Relaxed structures: P63/mmc VP(10-10) on Fm-3m Au(110)

3 cells of VP(10-10) on 5 of Au(110), with [1-21-3] along [1-11]; the film is strained by +3.9% and −1.4% in the plane and −0.6% along its normal. The learned potential PET-MAD placed the film on the substrate, for up to three pairs of terminations. DFT then relaxed up to 6 Å on each side of the interface, with the rest of the substrate held and the rest of the film rigid, and the same atoms of each slab alone.

The interface (40 Au, 30 P and 30 V atoms), relaxed in r2SCAN+rVV10:
100
Lattice="-5.8147 4.1116 0 -2.9074 -8.2232 0 0 0 38.4" pbc="T T F"
Au -4.355 -6.171 7.145
Au -7.262 -2.059 7.145
Au -4.355 -2.059 7.145
Au -1.447 -2.059 7.145
Au -4.355 2.052 7.145
Au -5.81 -4.115 8.404
Au -2.903 -4.115 8.404
Au -5.81 -0.004 8.404
Au -2.903 -0.004 8.404
Au -5.81 4.108 8.404
Au -4.357 -6.169 9.988
Au -7.264 -2.057 9.988
Au -4.357 -2.057 9.988
Au -1.45 -2.057 9.988
Au -4.357 2.054 9.988
Au -8.72 -4.111 11.402
Au -5.813 -4.111 11.402
Au -2.906 -4.111 11.402
Au -5.813 0.001 11.402
Au -2.906 0.001 11.402
Au -4.369 -6.142 12.827
Au -4.35 2.03 12.827
Au -4.359 -2.053 12.945
Au -1.451 -2.068 12.888
Au -7.268 -2.04 12.887
Au -8.72 -4.111 14.205
Au -5.802 -4.07 14.327
Au -2.913 -0.04 14.334
Au -2.885 -4.03 14.355
Au -5.833 -0.076 14.357
Au -4.163 -6.132 15.604
Au -4.547 2.026 15.604
Au -1.577 -2.127 15.899
Au -7.137 -1.988 15.894
Au -4.357 -2.043 16.135
Au -8.718 -4.112 17.01
Au -5.748 -4.588 17.123
Au -2.959 0.497 17.133
Au -2.867 -4.603 17.661
Au -5.839 0.496 17.664
P -4.355 -2.054 18.577
P -7.163 -3.426 18.781
P -1.548 -0.683 18.783
V -3.568 -6.851 19.551
V -2.2 -2.728 19.61
V -6.511 -1.38 19.61
V -5.143 2.743 19.553
V -5.022 -4.065 19.669
V -3.69 -0.044 19.671
P -5.809 -6.166 20.364
P -2.876 -4.803 20.467
P -5.836 0.695 20.468
P -8.716 -4.11 21.344
P -5.796 -2.74 21.39
P -2.915 -1.369 21.39
V -6.53 -4.806 22.222
V -3.618 -3.435 22.247
V -7.986 -2.06 22.243
V -0.725 -2.048 22.243
V -5.093 -0.674 22.247
V -2.18 0.698 22.222
P -4.353 -5.489 23.13
P -7.262 0.002 23.141
P -4.357 1.381 23.13
P -7.263 -3.425 24.046
P -4.355 -2.054 24.046
P -1.448 -0.683 24.046
V -3.628 -6.85 24.936
V -5.081 -4.11 24.936
V -2.174 -2.74 24.936
V -6.536 -1.368 24.936
V -3.628 0.002 24.936
V -5.081 2.743 24.936
P -5.809 -6.165 25.826
P -2.902 -4.795 25.826
P -5.809 0.687 25.826
P -8.716 -4.11 26.733
P -5.808 -2.74 26.733
P -2.901 -1.369 26.733
V -6.547 -4.774 27.619
V -3.64 -3.404 27.619
V -7.977 -2.077 27.62
V -0.733 -2.033 27.619
V -5.07 -0.707 27.62
V -2.162 0.664 27.62
P -4.353 -5.482 28.433
P -7.26 0 28.433
P -4.353 1.371 28.433
P -7.263 -3.425 29.543
P -4.356 -2.055 29.543
P -1.448 -0.684 29.543
V -3.676 -6.754 30.198
V -5.032 -4.212 30.195
V -2.125 -2.841 30.195
V -6.583 -1.272 30.198
V -3.676 0.098 30.198
V -5.032 2.641 30.195
P -5.809 -6.166 31.25
P -2.902 -4.796 31.25
P -5.809 0.686 31.25

The strained slab of P63/mmc VP(10-10) alone (30 P and 30 V atoms), relaxed in r2SCAN+rVV10:
60
Lattice="-5.8147 4.1116 0 -2.9074 -8.2232 0 0 0 25.92" pbc="T T F"
P -7.261 -3.423 6.696
P -4.354 -2.052 6.697
P -1.446 -0.682 6.697
V -3.574 -6.916 7.667
V -5.133 -4.041 7.668
V -2.226 -2.671 7.668
V -6.482 -1.434 7.667
V -3.574 -0.063 7.667
V -5.133 2.812 7.668
P -5.807 -6.164 8.387
P -2.9 -4.793 8.388
P -5.807 0.689 8.388
P -8.714 -4.108 9.417
P -5.807 -2.737 9.417
P -2.9 -1.367 9.417
V -2.184 -6.15 10.274
V -6.523 -4.806 10.274
V -3.615 -3.436 10.274
V -5.091 -0.668 10.275
V -2.184 0.703 10.275
V -6.523 2.046 10.274
P -4.353 -5.478 11.15
P -7.261 0.004 11.15
P -4.353 1.374 11.15
P -7.261 -3.422 12.072
P -4.353 -2.052 12.072
P -1.446 -0.681 12.072
V -3.626 -6.848 12.962
V -5.079 -4.108 12.962
V -2.172 -2.737 12.962
V -6.534 -1.366 12.962
V -3.626 0.005 12.962
V -5.079 2.745 12.962
P -5.808 -6.163 13.853
P -2.9 -4.793 13.853
P -5.808 0.689 13.853
P -8.714 -4.108 14.76
P -5.807 -2.737 14.76
P -2.899 -1.367 14.76
V -6.545 -4.772 15.646
V -3.638 -3.402 15.646
V -7.975 -2.075 15.647
V -0.731 -2.031 15.646
V -5.068 -0.705 15.647
V -2.16 0.666 15.647
P -4.351 -5.48 16.46
P -7.259 0.002 16.46
P -4.351 1.373 16.46
P -7.261 -3.423 17.57
P -4.354 -2.052 17.57
P -1.446 -0.682 17.57
V -3.674 -6.752 18.225
V -5.031 -4.209 18.222
V -2.123 -2.839 18.222
V -6.581 -1.27 18.225
V -3.674 0.101 18.225
V -5.031 2.643 18.222
P -5.808 -6.164 19.276
P -2.9 -4.794 19.276
P -5.808 0.689 19.276
